Relaxed surfaces of Sc3InO (Pm-3m)

Miller indices refer to the conventional cell with roughly a = 4.5 Å. A slab's termination, or an adsorbate's site, needn't be the most stable one. Unless it was free, the lattice is the bulk crystal's, which may come from another functional.

A (100) slab (4 In, 4 O and 12 Sc atoms), relaxed in r2SCAN+rVV10 with the first 10 atoms held:
20
Lattice="4.4198 0 0 0 4.4198 0 0 0 30.3693" pbc="T T F"
In 0 0 11.87
Sc 2.21 2.21 11.87
Sc 2.21 0 14.08
Sc 0 2.21 14.08
O 2.21 2.21 14.08
In 0 0 16.29
Sc 2.21 2.21 16.29
Sc 2.21 0 18.499
Sc 0 2.21 18.499
O 2.21 2.21 18.499
Sc 2.21 2.21 7.408
In 0 0 7.522
Sc 2.21 0 9.626
Sc 0 2.21 9.626
O 2.21 2.21 9.647
Sc 2.21 2.21 20.7
In 0 0 20.751
Sc 2.21 0 22.938
Sc 0 2.21 22.938
O 2.21 2.21 22.971

A (111) slab (6 In, 6 O and 18 Sc atoms), relaxed in r2SCAN+rVV10 with the first 10 atoms held:
30
Lattice="6.2505 0 0 3.1253 5.4131 0 0 0 28.9347" pbc="T T F"
O 3.125 1.804 12.554
Sc 1.563 0.902 13.829
Sc 4.688 0.902 13.829
Sc 3.125 3.609 13.829
In 6.251 3.609 13.829
O 0 0 15.105
In 3.125 1.804 16.381
Sc 6.251 1.804 16.381
Sc 4.688 4.511 16.381
Sc 7.813 4.511 16.381
O 0 0 7.808
Sc 6.251 1.823 8.594
Sc 4.704 4.502 8.594
Sc 7.797 4.502 8.594
In 3.125 1.804 8.749
O 6.251 3.609 9.976
In 0 0 11.27
Sc 4.689 2.707 11.262
Sc 7.812 2.707 11.262
Sc 6.251 5.412 11.262
O 6.251 3.609 17.654
Sc 4.693 2.709 18.937
Sc 7.808 2.709 18.937
Sc 6.251 5.408 18.937
In 0 0 18.997
O 3.125 1.804 20.173
In 6.251 3.609 21.525
Sc 1.6 0.924 21.561
Sc 4.65 0.924 21.561
Sc 3.125 3.565 21.561

A (221) slab (14 In, 14 O and 42 Sc atoms), relaxed in r2SCAN+rVV10:
70
Lattice="6.2505 0 0 0 18.7516 0 0 0 25.2128" pbc="T T F"
Sc 0 17.958 7.396
In 3.125 17.71 7.505
Sc 1.598 15.153 8.06
Sc 4.653 15.153 8.06
Sc 1.477 5.788 8.293
Sc 4.773 5.788 8.293
O 0 1.028 8.379
O 3.125 10.506 8.498
Sc 0 3.138 8.796
In 0 12.52 8.83
Sc 3.125 12.496 8.751
In 3.125 3.269 8.924
Sc 1.55 9.796 9.469
Sc 4.7 9.796 9.469
Sc 1.609 0.603 9.638
Sc 4.641 0.603 9.638
O 3.125 14.6 9.619
O 0 5.182 9.78
In 0 16.676 10.329
In 3.125 7.258 10.431
Sc 3.125 16.692 10.371
Sc 0 7.262 10.538
O 0 9.367 11.035
O 3.125 0.02 11.136
Sc 1.565 14.059 11.055
Sc 4.686 14.059 11.055
Sc 1.556 4.656 11.205
Sc 4.695 4.656 11.205
Sc 0 11.439 11.739
In 3.125 11.443 11.788
In 0 2.086 11.902
Sc 3.125 2.085 11.917
O 0 13.528 12.526
Sc 1.563 8.855 12.606
Sc 4.688 8.855 12.606
Sc 1.563 18.231 12.606
Sc 4.688 18.231 12.606
O 3.125 4.182 12.687
Sc 0 15.625 13.296
In 3.125 15.623 13.311
In 0 6.267 13.425
Sc 3.125 6.271 13.474
Sc 1.57 13.053 14.008
Sc 4.681 13.053 14.008
O 0 17.69 14.077
Sc 1.561 3.651 14.158
Sc 4.69 3.651 14.158
O 3.125 8.343 14.178
Sc 3.125 10.448 14.674
Sc 0 1.017 14.842
In 0 10.452 14.782
In 3.125 1.034 14.884
O 3.125 12.528 15.433
O 0 3.11 15.594
Sc 1.516 17.107 15.575
Sc 4.735 17.107 15.575
Sc 1.575 7.914 15.744
Sc 4.675 7.914 15.744
In 0 14.441 16.289
In 3.125 5.19 16.383
Sc 3.125 14.571 16.417
Sc 0 5.214 16.462
O 0 7.204 16.715
O 3.125 16.682 16.834
Sc 1.648 11.922 16.92
Sc 4.602 11.922 16.92
Sc 1.528 2.556 17.153
Sc 4.723 2.556 17.153
In 0 -0.001 17.708
Sc 3.125 18.504 17.817

A (110) slab (10 In, 10 O and 30 Sc atoms), relaxed in r2SCAN+rVV10:
50
Lattice="6.2505 0 0 0 8.8396 0 0 0 30.5263" pbc="T T F"
Sc 1.663 6.63 7.515
Sc 4.587 6.63 7.515
Sc 3.125 0.096 8.901
Sc 3.125 4.324 8.901
In 0 4.49 8.959
In 0 8.769 8.959
O 3.125 6.63 9.108
O 3.125 2.21 9.185
Sc 1.52 2.21 10.506
Sc 4.73 2.21 10.506
Sc 1.576 6.63 10.603
Sc 4.675 6.63 10.603
Sc 0 0.009 12.129
In 3.125 0.007 12.127
O 0 2.21 12.113
Sc 0 4.411 12.129
In 3.125 4.412 12.127
O 0 6.63 12.157
Sc 1.56 2.21 13.692
Sc 4.691 2.21 13.692
Sc 1.566 6.63 13.714
Sc 4.685 6.63 13.714
In 0 0 15.263
Sc 3.125 0 15.263
O 3.125 2.21 15.253
In 0 4.42 15.263
Sc 3.125 4.42 15.263
O 3.125 6.63 15.273
Sc 1.566 2.21 16.812
Sc 4.685 2.21 16.812
Sc 1.56 6.63 16.834
Sc 4.691 6.63 16.834
O 0 2.21 18.369
Sc 0 4.429 18.397
In 3.125 4.427 18.4
O 0 6.63 18.413
Sc 0 8.831 18.397
In 3.125 8.832 18.4
Sc 1.576 2.21 19.923
Sc 4.675 2.21 19.923
Sc 1.52 6.63 20.021
Sc 4.73 6.63 20.021
O 3.125 6.63 21.341
O 3.125 2.21 21.418
In 0 0.07 21.567
In 0 4.35 21.567
Sc 3.125 4.516 21.626
Sc 3.125 8.743 21.626
Sc 1.663 2.21 23.011
Sc 4.587 2.21 23.011

A (311) slab (8 In, 8 O and 24 Sc atoms), relaxed in r2SCAN+rVV10 with the first 14 atoms held:
40
Lattice="6.2505 0 0 3.1253 10.3653 0 0 0 25.5609" pbc="T T F"
Sc 1.563 4.24 11.448
Sc 4.688 4.24 11.448
Sc 3.125 9.423 11.448
In 6.251 9.423 11.448
O 3.125 2.827 12.114
Sc 1.563 1.413 12.78
Sc 4.688 1.413 12.78
In 3.125 6.596 12.78
Sc 6.251 6.596 12.78
O 0 0 13.447
Sc 3.125 3.769 14.113
In 6.251 3.769 14.113
Sc 4.688 8.952 14.113
Sc 7.813 8.952 14.113
Sc 3.125 7.469 7.468
In 6.251 7.547 7.563
O 3.125 0.715 8.434
Sc 4.664 9.903 8.644
Sc 7.837 9.903 8.644
Sc 6.251 4.695 8.781
In 3.125 4.799 8.894
O 3.125 8.49 9.45
Sc 3.125 1.976 9.964
In 6.251 1.877 10.141
Sc 4.702 7.074 10.115
Sc 7.799 7.074 10.115
O 6.251 5.641 10.788
O 6.251 7.536 14.826
Sc 6.251 0.978 15.404
In 3.125 0.945 15.465
Sc 4.667 6.122 15.513
Sc 7.834 6.122 15.513
O 3.125 4.698 16.125
Sc 1.565 3.316 16.765
Sc 4.686 3.316 16.765
In 3.125 8.537 16.837
Sc 6.251 8.418 16.867
O 6.251 1.978 17.445
Sc 1.563 0.536 18.028
Sc 4.688 0.536 18.028

A (221) slab (7 In, 7 O and 21 Sc atoms), relaxed in r2SCAN+rVV10 with the first 12 atoms held:
35
Lattice="6.2505 0 0 3.1253 9.3758 0 0 0 25.2128" pbc="T T F"
In 3.125 7.292 11.133
Sc 6.251 7.292 11.133
O 3.125 0 11.87
Sc 1.563 4.688 11.87
Sc 4.688 4.688 11.87
Sc 3.125 2.084 12.606
In 6.251 2.084 12.606
O 3.125 4.167 13.343
Sc 4.688 8.855 13.343
Sc 7.813 8.855 13.343
Sc 3.125 6.251 14.08
In 6.251 6.251 14.08
Sc 1.482 1.645 7.496
Sc 4.768 1.645 7.496
Sc 3.125 8.395 8.069
In 6.251 8.397 8.121
Sc 4.724 5.694 8.815
Sc 7.777 5.694 8.815
O 6.251 1.054 9.004
In 3.125 3.133 9.621
Sc 6.251 3.131 9.761
Sc 1.568 0.513 10.4
Sc 4.683 0.513 10.4
O 6.251 5.244 10.383
O 3.125 8.365 14.839
Sc 1.601 3.62 14.885
Sc 4.649 3.62 14.885
In 3.125 0.995 15.537
Sc 6.251 1.07 15.718
O 6.251 3.185 16.122
Sc 4.672 7.784 16.397
Sc 7.829 7.784 16.397
In 3.125 5.225 16.945
Sc 6.251 5.056 17.193
O 6.251 7.012 17.368

A (221) slab (7 In, 7 O and 21 Sc atoms), relaxed in r2SCAN+rVV10 with the first 15 atoms held:
35
Lattice="6.2505 0 0 3.1253 9.3758 0 0 0 24.4762" pbc="T T F"
Sc 1.563 0.521 10.397
Sc 4.688 0.521 10.397
O 6.251 5.209 10.397
In 3.125 7.292 11.133
Sc 6.251 7.292 11.133
O 3.125 0 11.87
Sc 1.563 4.688 11.87
Sc 4.688 4.688 11.87
Sc 3.125 2.084 12.606
In 6.251 2.084 12.606
O 3.125 4.167 13.343
Sc 4.688 8.855 13.343
Sc 7.813 8.855 13.343
Sc 3.125 6.251 14.08
In 6.251 6.251 14.08
Sc 1.479 1.651 7.492
Sc 4.771 1.651 7.492
O 3.125 6.39 7.81
Sc 3.125 8.379 8.046
In 6.251 8.439 8.143
Sc 4.701 5.699 8.798
Sc 7.8 5.699 8.798
O 6.251 1.055 8.988
In 3.125 3.124 9.632
Sc 6.251 3.131 9.75
O 3.125 8.353 14.801
Sc 1.61 3.596 14.854
Sc 4.64 3.596 14.854
In 3.125 0.98 15.562
Sc 6.251 1.068 15.693
O 6.251 3.184 16.111
Sc 4.655 7.799 16.358
Sc 7.846 7.799 16.358
In 3.125 5.26 16.959
Sc 6.251 5.016 17.079

A (211) slab (6 In, 6 O and 18 Sc atoms), relaxed in r2SCAN+rVV10 with the first 10 atoms held:
30
Lattice="6.2505 0 0 0 7.6553 0 0 0 24.824" pbc="T T F"
Sc 1.563 2.552 11.059
Sc 4.688 2.552 11.059
O 0 1.276 11.961
In 0 5.104 11.961
Sc 3.125 5.104 11.961
Sc 1.563 0 12.863
Sc 4.688 0 12.863
Sc 0 2.552 13.765
In 3.125 2.552 13.765
O 3.125 6.379 13.765
Sc 1.548 0.01 7.504
Sc 4.703 0.01 7.504
In 0 2.524 8.291
Sc 3.125 2.613 8.272
O 0 6.397 8.399
Sc 1.541 5.095 9.227
Sc 4.709 5.095 9.227
In 3.125 0.015 10.121
O 3.125 3.822 10.129
Sc 0 7.644 10.205
Sc 1.567 5.096 14.676
Sc 4.684 5.096 14.676
In 0 0 15.535
O 0 3.828 15.581
Sc 3.125 7.606 15.695
Sc 1.535 2.548 16.61
Sc 4.715 2.548 16.61
O 3.125 1.426 17.014
In 3.125 5.006 17.28
Sc 0 5.143 17.366

A (211) slab (12 In, 12 O and 36 Sc atoms), relaxed in r2SCAN+rVV10:
60
Lattice="6.2505 0 0 0 15.3106 0 0 0 25.7262" pbc="T T F"
Sc 1.538 0.023 7.504
Sc 4.713 0.023 7.504
In 0 2.506 8.318
Sc 3.125 2.612 8.269
Sc 3.125 10.182 8.361
In 0 10.347 8.414
O 0 14.08 8.447
O 0 6.227 8.676
Sc 1.576 5.115 9.129
Sc 4.674 5.115 9.129
Sc 1.562 12.753 9.209
Sc 4.689 12.753 9.209
Sc 0 7.735 9.966
In 3.125 0.025 10.141
O 3.125 3.823 10.13
In 3.125 7.655 10.146
O 3.125 11.489 10.12
Sc 0 15.306 10.243
Sc 1.564 10.216 11.036
Sc 4.686 10.216 11.036
Sc 1.555 2.558 11.054
Sc 4.695 2.558 11.054
Sc 3.125 5.119 11.918
O 0 8.93 11.93
O 0 1.282 11.996
In 0 5.088 11.954
In 0 12.763 11.979
Sc 3.125 12.758 11.951
Sc 1.549 7.637 12.805
Sc 4.701 7.637 12.805
Sc 1.576 0.018 12.921
Sc 4.675 0.018 12.921
O 3.125 6.373 13.73
In 3.125 10.202 13.747
Sc 0 2.536 13.809
In 3.125 2.567 13.772
Sc 0 10.208 13.775
O 3.125 14.036 13.796
Sc 1.57 5.097 14.672
Sc 4.681 5.097 14.672
Sc 1.561 12.75 14.69
Sc 4.689 12.75 14.69
Sc 3.125 7.66 15.483
In 0 0 15.58
O 0 3.832 15.596
In 0 7.631 15.586
O 0 11.477 15.606
Sc 3.125 15.231 15.76
Sc 1.563 10.213 16.517
Sc 4.687 10.213 16.517
Sc 1.549 2.541 16.598
Sc 4.702 2.541 16.598
O 3.125 1.429 17.05
O 3.125 8.886 17.279
In 3.125 12.619 17.312
In 3.125 5.149 17.408
Sc 0 12.784 17.365
Sc 0 5.044 17.458
Sc 1.587 7.632 18.222
Sc 4.663 7.632 18.222

A (111) slab (12 In, 12 O and 36 Sc atoms), relaxed in r2SCAN+rVV10:
60
Lattice="6.2505 0 0 0 10.8262 0 0 0 30.2106" pbc="T T F"
O 0 10.822 7.829
Sc 1.58 0.915 8.605
Sc 4.67 0.915 8.605
Sc 3.125 3.561 8.626
Sc 1.518 6.338 8.639
Sc 4.732 6.338 8.639
Sc 0 9.002 8.621
In 0 3.634 8.704
In 3.125 8.996 8.729
O 3.125 1.811 9.995
O 0 7.214 10.031
In 3.125 5.411 11.206
In 0 0.003 11.277
Sc 1.556 2.703 11.264
Sc 4.694 2.703 11.264
Sc 0 5.411 11.282
Sc 1.562 8.126 11.274
Sc 4.688 8.126 11.274
Sc 3.125 10.823 11.255
O 0 3.607 12.554
O 3.125 9.025 12.557
Sc 0 1.806 13.835
In 3.125 1.805 13.822
Sc 1.563 4.511 13.826
Sc 4.687 4.511 13.826
In 0 7.218 13.831
Sc 3.125 7.214 13.824
Sc 1.563 9.924 13.836
Sc 4.687 9.924 13.836
O 0 0.001 15.111
O 3.125 5.412 15.1
Sc 1.562 0.902 16.384
Sc 4.689 0.902 16.384
In 0 3.608 16.389
Sc 3.125 3.607 16.376
Sc 1.562 6.315 16.375
Sc 4.688 6.315 16.375
Sc 0 9.025 16.386
In 3.125 9.021 16.38
O 3.125 1.806 17.656
O 0 7.214 17.654
Sc 3.125 0.003 18.929
Sc 1.569 2.71 18.947
Sc 4.681 2.71 18.947
In 3.125 5.41 18.934
Sc 1.563 8.113 18.936
Sc 4.688 8.113 18.936
In 0 0.002 19.004
Sc 0 5.417 18.955
O 0 3.602 20.216
O 3.125 9.026 20.179
In 3.125 1.779 21.506
In 0 7.243 21.482
Sc 0 1.852 21.585
Sc 1.545 4.498 21.605
Sc 4.706 4.498 21.605
Sc 3.125 7.237 21.589
Sc 1.607 9.901 21.571
Sc 4.644 9.901 21.571
O 3.125 5.417 22.382

A (311) slab (8 In, 8 O and 24 Sc atoms), relaxed in r2SCAN+rVV10 with the first 15 atoms held:
40
Lattice="6.2505 0 0 3.1253 10.3653 0 0 0 24.8946" pbc="T T F"
O 6.251 5.654 10.782
Sc 1.563 4.24 11.448
Sc 4.688 4.24 11.448
Sc 3.125 9.423 11.448
In 6.251 9.423 11.448
O 3.125 2.827 12.114
Sc 1.563 1.413 12.78
Sc 4.688 1.413 12.78
In 3.125 6.596 12.78
Sc 6.251 6.596 12.78
O 0 0 13.447
Sc 3.125 3.769 14.113
In 6.251 3.769 14.113
Sc 4.688 8.952 14.113
Sc 7.813 8.952 14.113
Sc 1.58 2.372 7.473
Sc 4.671 2.372 7.473
Sc 3.125 7.487 7.463
In 6.251 7.622 7.527
O 3.125 0.979 8.181
Sc 6.251 4.808 8.695
Sc 4.689 9.898 8.718
Sc 7.812 9.898 8.718
In 3.125 4.69 8.763
O 3.125 8.494 9.409
In 6.251 1.909 10.077
Sc 4.679 7.075 10.108
Sc 7.822 7.075 10.108
Sc 3.125 1.899 10.152
O 6.251 7.537 14.811
In 3.125 0.964 15.434
Sc 4.689 6.132 15.52
Sc 7.812 6.132 15.52
Sc 6.251 0.84 15.594
O 3.125 4.667 16.105
In 3.125 8.385 16.697
Sc 1.568 3.292 16.757
Sc 4.683 3.292 16.757
Sc 6.251 8.528 16.755
O 6.251 2.157 17.144

A (311) slab (16 In, 16 O and 48 Sc atoms), relaxed in r2SCAN+rVV10:
80
Lattice="6.2505 0 0 0 20.7306 0 0 0 25.5609" pbc="T T F"
O 0 18.568 7.743
Sc 3.125 1.862 8.124
Sc 1.546 7.082 8.148
Sc 4.705 7.082 8.148
Sc 0 12.182 8.125
In 0 2.012 8.186
In 3.125 12.323 8.182
Sc 1.565 17.439 8.161
Sc 4.685 17.439 8.161
O 3.125 16.069 8.81
O 0 5.698 8.861
Sc 0 19.917 9.262
Sc 1.562 4.252 9.395
Sc 4.688 4.252 9.395
In 0 9.395 9.428
Sc 3.125 9.519 9.351
Sc 1.564 14.593 9.366
Sc 4.686 14.593 9.366
In 3.125 19.773 9.436
O 3.125 2.844 10.076
O 0 13.19 10.059
Sc 1.569 1.427 10.764
Sc 4.682 1.427 10.764
Sc 0 6.602 10.838
In 3.125 6.619 10.758
Sc 1.555 11.782 10.775
Sc 4.696 11.782 10.775
In 0 16.941 10.79
Sc 3.125 16.958 10.824
O 3.125 10.358 11.446
O 0 20.727 11.403
In 0 3.777 12.122
Sc 3.125 3.769 12.106
Sc 1.565 8.953 12.093
Sc 4.685 8.953 12.093
Sc 0 14.12 12.092
In 3.125 14.137 12.104
Sc 1.551 19.31 12.068
Sc 4.699 19.31 12.068
O 0 7.537 12.787
O 3.125 17.905 12.774
In 3.125 0.934 13.439
Sc 0 0.942 13.455
Sc 1.574 6.132 13.493
Sc 4.676 6.132 13.493
In 0 11.305 13.457
Sc 3.125 11.322 13.469
Sc 1.56 16.489 13.468
Sc 4.69 16.489 13.468
O 0 15.084 14.115
O 3.125 4.715 14.158
Sc 0 8.484 14.737
Sc 3.125 18.84 14.723
Sc 1.557 3.285 14.797
Sc 4.694 3.285 14.797
In 3.125 8.502 14.771
Sc 1.57 13.66 14.786
Sc 4.68 13.66 14.786
In 0 18.823 14.803
O 0 1.868 15.485
O 3.125 12.252 15.502
In 0 5.669 16.125
In 3.125 16.047 16.133
Sc 1.563 0.459 16.166
Sc 4.688 0.459 16.166
Sc 1.561 10.849 16.195
Sc 4.689 10.849 16.195
Sc 0 15.923 16.21
Sc 3.125 5.526 16.299
O 3.125 19.744 16.7
O 0 9.373 16.751
In 3.125 2.7 17.375
Sc 0 2.849 17.437
Sc 1.56 8.003 17.4
Sc 4.69 8.003 17.4
In 0 13.119 17.379
Sc 3.125 13.26 17.436
Sc 1.58 18.36 17.413
Sc 4.671 18.36 17.413
O 3.125 6.874 17.818
